Relaxed surfaces of Pt7Zr2Au (Amm2)

Miller indices refer to the conventional cell with roughly a = 4.0 Å, b = 4.0 Å, c = 60.0 Å. A slab's termination, or an adsorbate's site, needn't be the most stable one. Unless it was free, the lattice is the bulk crystal's, which may come from another functional.

A (001) slab (3 Au, 21 Pt and 6 Zr atoms), relaxed in RPBE with the first 22 atoms held:
30
Lattice="4.065 0 0 0 4.0811 0 0 0 43.5607" pbc="T T F"
Zr 0 0 11.525
Pt 2.033 2.041 11.617
Pt 2.033 0 13.646
Pt 0 2.041 13.645
Zr 0 0 15.63
Pt 2.033 2.041 15.67
Pt 2.033 0 17.696
Pt 0 2.041 17.695
Zr 0 0 19.712
Pt 2.033 2.041 19.723
Pt 2.033 0 21.752
Pt 0 2.041 21.752
Zr 0 0 23.794
Pt 2.033 2.041 23.782
Pt 2.033 0 25.81
Pt 0 2.041 25.81
Pt 2.033 2.041 27.837
Zr 0 0 27.876
Pt 2.033 0 29.861
Pt 0 2.041 29.859
Pt 2.033 2.041 31.891
Zr 0 0 31.984
Au 0 0 7.437
Pt 2.033 2.041 7.704
Pt 2.033 0 9.631
Pt 0 2.041 9.631
Pt 2.033 0 33.868
Pt 0 2.041 33.867
Au 2.033 2.041 35.91
Au 0 0 36.07

A (001) slab with H added as an adsorbate (6 Au, 1 H, 42 Pt and 12 Zr atoms), relaxed in RPBE with the first 52 atoms held:
61
Lattice="4.065 4.0811 0 -4.065 4.0811 0 0 0 43.5607" pbc="T T F"
Au 0 0 6.241
Au 0 4.081 6.241
Au -2.033 2.041 6.401
Au 2.033 2.041 6.401
Pt 0 2.041 8.444
Pt -2.033 4.081 8.443
Pt 2.033 4.081 8.443
Pt 0 6.122 8.444
Zr 0 0 10.327
Zr 0 4.081 10.327
Pt -2.033 2.041 10.42
Pt 2.033 2.041 10.42
Pt -2.033 4.081 12.45
Pt 2.033 4.081 12.45
Pt 0 2.041 12.452
Pt 0 6.122 12.452
Zr 0 0 14.435
Zr 0 4.081 14.435
Pt -2.033 2.041 14.474
Pt 2.033 2.041 14.474
Pt 0 2.041 16.501
Pt -2.033 4.081 16.501
Pt 2.033 4.081 16.501
Pt 0 6.122 16.501
Zr 0 0 18.517
Pt -2.033 2.041 18.529
Pt 2.033 2.041 18.529
Zr 0 4.081 18.517
Pt 0 2.041 20.559
Pt -2.033 4.081 20.559
Pt 2.033 4.081 20.559
Pt 0 6.122 20.559
Zr 0 0 22.599
Pt -2.033 2.041 22.588
Pt 2.033 2.041 22.588
Zr 0 4.081 22.599
Pt 0 2.041 24.616
Pt -2.033 4.081 24.615
Pt 2.033 4.081 24.615
Pt 0 6.122 24.616
Pt -2.033 2.041 26.641
Pt 2.033 2.041 26.641
Zr 0 0 26.68
Zr 0 4.081 26.68
Pt 0 2.041 28.666
Pt -2.033 4.081 28.665
Pt 2.033 4.081 28.665
Pt 0 6.122 28.666
Pt -2.033 2.041 30.694
Pt 2.033 2.041 30.694
Zr 0 0 30.785
Zr 0 4.081 30.785
Pt 0.002 2.036 32.677
Pt -2.036 4.083 32.677
Pt 2.038 4.079 32.676
Pt -0.003 6.127 32.674
Pt 2.021 2.03 34.598
Pt 1.999 6.09 34.632
Au -0.086 3.995 34.905
Au 4.057 4.073 34.888
H 1.084 5.17 35.687

A (001) slab with H added as an adsorbate (6 Au, 1 H, 42 Pt and 12 Zr atoms), relaxed in RPBE with the first 52 atoms held:
61
Lattice="4.065 4.0811 0 -4.065 4.0811 0 0 0 43.5607" pbc="T T F"
Au 0 0 6.241
Au 0 4.081 6.241
Au -2.033 2.041 6.401
Au 2.033 2.041 6.401
Pt 0 2.041 8.444
Pt -2.033 4.081 8.443
Pt 2.033 4.081 8.443
Pt 0 6.122 8.444
Zr 0 0 10.327
Zr 0 4.081 10.327
Pt -2.033 2.041 10.42
Pt 2.033 2.041 10.42
Pt -2.033 4.081 12.45
Pt 2.033 4.081 12.45
Pt 0 2.041 12.452
Pt 0 6.122 12.452
Zr 0 0 14.435
Zr 0 4.081 14.435
Pt -2.033 2.041 14.474
Pt 2.033 2.041 14.474
Pt 0 2.041 16.501
Pt -2.033 4.081 16.501
Pt 2.033 4.081 16.501
Pt 0 6.122 16.501
Zr 0 0 18.517
Pt -2.033 2.041 18.529
Pt 2.033 2.041 18.529
Zr 0 4.081 18.517
Pt 0 2.041 20.559
Pt -2.033 4.081 20.559
Pt 2.033 4.081 20.559
Pt 0 6.122 20.559
Zr 0 0 22.599
Pt -2.033 2.041 22.588
Pt 2.033 2.041 22.588
Zr 0 4.081 22.599
Pt 0 2.041 24.616
Pt -2.033 4.081 24.615
Pt 2.033 4.081 24.615
Pt 0 6.122 24.616
Pt -2.033 2.041 26.641
Pt 2.033 2.041 26.641
Zr 0 0 26.68
Zr 0 4.081 26.68
Pt 0 2.041 28.666
Pt -2.033 4.081 28.665
Pt 2.033 4.081 28.665
Pt 0 6.122 28.666
Pt -2.033 2.041 30.694
Pt 2.033 2.041 30.694
Zr 0 0 30.785
Zr 0 4.081 30.785
Pt -0.001 2.041 32.68
Pt -2.033 4.081 32.681
Pt 2.033 4.081 32.681
Pt 0.001 6.122 32.68
Pt -2.033 2.041 34.608
Pt 2.033 2.041 34.653
Au 0 0 34.915
Au 0 4.081 34.915
H 2.033 2.041 36.215

A (001) slab with OH added as an adsorbate (6 Au, 1 H, 1 O, 42 Pt and 12 Zr atoms), relaxed in RPBE with the first 52 atoms held:
62
Lattice="4.065 4.0811 0 -4.065 4.0811 0 0 0 43.5607" pbc="T T F"
Au 0 0 6.241
Au 0 4.081 6.241
Au -2.033 2.041 6.401
Au 2.033 2.041 6.401
Pt 0 2.041 8.444
Pt -2.033 4.081 8.443
Pt 2.033 4.081 8.443
Pt 0 6.122 8.444
Zr 0 0 10.327
Zr 0 4.081 10.327
Pt -2.033 2.041 10.42
Pt 2.033 2.041 10.42
Pt -2.033 4.081 12.45
Pt 2.033 4.081 12.45
Pt 0 2.041 12.452
Pt 0 6.122 12.452
Zr 0 0 14.435
Zr 0 4.081 14.435
Pt -2.033 2.041 14.474
Pt 2.033 2.041 14.474
Pt 0 2.041 16.501
Pt -2.033 4.081 16.501
Pt 2.033 4.081 16.501
Pt 0 6.122 16.501
Zr 0 0 18.517
Pt -2.033 2.041 18.529
Pt 2.033 2.041 18.529
Zr 0 4.081 18.517
Pt 0 2.041 20.559
Pt -2.033 4.081 20.559
Pt 2.033 4.081 20.559
Pt 0 6.122 20.559
Zr 0 0 22.599
Pt -2.033 2.041 22.588
Pt 2.033 2.041 22.588
Zr 0 4.081 22.599
Pt 0 2.041 24.616
Pt -2.033 4.081 24.615
Pt 2.033 4.081 24.615
Pt 0 6.122 24.616
Pt -2.033 2.041 26.641
Pt 2.033 2.041 26.641
Zr 0 0 26.68
Zr 0 4.081 26.68
Pt 0 2.041 28.666
Pt -2.033 4.081 28.665
Pt 2.033 4.081 28.665
Pt 0 6.122 28.666
Pt -2.033 2.041 30.694
Pt 2.033 2.041 30.694
Zr 0 0 30.785
Zr 0 4.081 30.785
Pt 0.018 2.036 32.677
Pt -2.021 4.09 32.675
Pt 2.037 4.069 32.679
Pt -0.018 6.107 32.684
Pt -2.024 2.043 34.535
Pt -2.023 6.108 34.67
Au 0.01 8.142 34.85
Au -0.165 4.253 35.076
O 1.081 2.962 36.314
H 0.45 2.291 36.64

A (001) slab with OH added as an adsorbate (6 Au, 1 H, 1 O, 42 Pt and 12 Zr atoms), relaxed in RPBE with the first 52 atoms held:
62
Lattice="4.065 4.0811 0 -4.065 4.0811 0 0 0 43.5607" pbc="T T F"
Au 0 0 6.241
Au 0 4.081 6.241
Au -2.033 2.041 6.401
Au 2.033 2.041 6.401
Pt 0 2.041 8.444
Pt -2.033 4.081 8.443
Pt 2.033 4.081 8.443
Pt 0 6.122 8.444
Zr 0 0 10.327
Zr 0 4.081 10.327
Pt -2.033 2.041 10.42
Pt 2.033 2.041 10.42
Pt -2.033 4.081 12.45
Pt 2.033 4.081 12.45
Pt 0 2.041 12.452
Pt 0 6.122 12.452
Zr 0 0 14.435
Zr 0 4.081 14.435
Pt -2.033 2.041 14.474
Pt 2.033 2.041 14.474
Pt 0 2.041 16.501
Pt -2.033 4.081 16.501
Pt 2.033 4.081 16.501
Pt 0 6.122 16.501
Zr 0 0 18.517
Pt -2.033 2.041 18.529
Pt 2.033 2.041 18.529
Zr 0 4.081 18.517
Pt 0 2.041 20.559
Pt -2.033 4.081 20.559
Pt 2.033 4.081 20.559
Pt 0 6.122 20.559
Zr 0 0 22.599
Pt -2.033 2.041 22.588
Pt 2.033 2.041 22.588
Zr 0 4.081 22.599
Pt 0 2.041 24.616
Pt -2.033 4.081 24.615
Pt 2.033 4.081 24.615
Pt 0 6.122 24.616
Pt -2.033 2.041 26.641
Pt 2.033 2.041 26.641
Zr 0 0 26.68
Zr 0 4.081 26.68
Pt 0 2.041 28.666
Pt -2.033 4.081 28.665
Pt 2.033 4.081 28.665
Pt 0 6.122 28.666
Pt -2.033 2.041 30.694
Pt 2.033 2.041 30.694
Zr 0 0 30.785
Zr 0 4.081 30.785
Pt -0.015 2.038 32.671
Pt -2.034 4.041 32.692
Pt 2.033 4.116 32.688
Pt 0.015 6.122 32.667
Pt -2.03 6.119 34.573
Pt 2.022 6.125 34.753
Au 0.002 4.079 34.865
Au -0.002 8.159 34.869
O -1.94 2.019 36.751
H 1.216 6.193 37.093
